Ba3Bi2 (R-3)

This crystal was built from Sr3Bi2 (R-3; itself a constructed crystal) by replacing Sr by Ba.

How was it computed?
Our DFT code relaxed the cell in r2SCAN, with our DFT code's soft PAW datasets, plane waves to 500 eV, Gaussian smearing of 0.02 eV. That geometry also served for the hybrid HSE06 (VASP).

Computing times, on virtual CPUs of a shared AMD EPYC server
Method | k-points | One run
r2SCAN (our DFT code) | 3×3×3 | 46 s on 2 CPUs
r2SCAN (VASP) | 3×3×3 | not given
r2SCAN+D4 (VASP) | 3×3×3 | not given
mBEEF (VASP) | 3×3×3 | not given
HISS+SOC (our DFT code) | 2×2×2 | 4.5 min on 8 CPUs
HSE06 (VASP) | 2×2×2 | not given
One run is the wall time to compute the 15-atom cell from scratch, at fixed geometry with those k-points, plus any analysis of its bands, orbitals and charges, which differs between methods. Semilocal runs correct the energies, forces and stresses of HSE06 (VASP) for a coarse k-mesh, and a single run's time leaves them out.

Spin-orbit coupling is left out of the properties listed below, though the crystal holds Bi. For the thermal conductivity, force constants were fitted to randomly displaced supercells, with k-meshes of their own, for the phonons' Boltzmann equation with three-phonon, four-phonon and isotope scattering. The crystal is perfect, ordered and at its 0 K volume, and conduction and scattering by electrons are left out. With r2SCAN or PBEsol, half of about 90 measured crystals came within a fifth and nine in ten within a factor of 2, not counting the softest and most anharmonic, for which no value is given. Heat that tunnels between modes is added, by Wigner's formula. The HSE06 k-mesh is coarse, which can put its gap about 0.1 eV off.

Where are the atoms?
data_Ba3Bi2
_symmetry_space_group_name_H-M 'R-3'
_symmetry_Int_Tables_number 148
_cell_length_a 10.474
_cell_length_b 10.474
_cell_length_c 22.24
_cell_angle_alpha 90
_cell_angle_beta 90
_cell_angle_gamma 120
loop_
_atom_site_label
_atom_site_fract_x
_atom_site_fract_y
_atom_site_fract_z
Ba1 0 0 0
Ba2 0 0 0.1829
Ba3 0.0447 0.384 0.0777
Bi1 0.3476 0.0442 0.2465

What is known of its stability?
At 0 K, r2SCAN finds no imaginary vibration at the zone centre.

What does the calculation predict?
Property | Method and value
Band gap (eV) | r2SCAN gives 0.19, HSE06 gives 0.27
Formation energy (eV/atom) | r2SCAN gives −1.183
Volume per atom (Å³) | r2SCAN gives 46.96
Mean lattice thermal conductivity at 300 K (W/(m K)) | r2SCAN gives 0.601

The r2SCAN gap is so narrow that the bands may be crossed or inverted.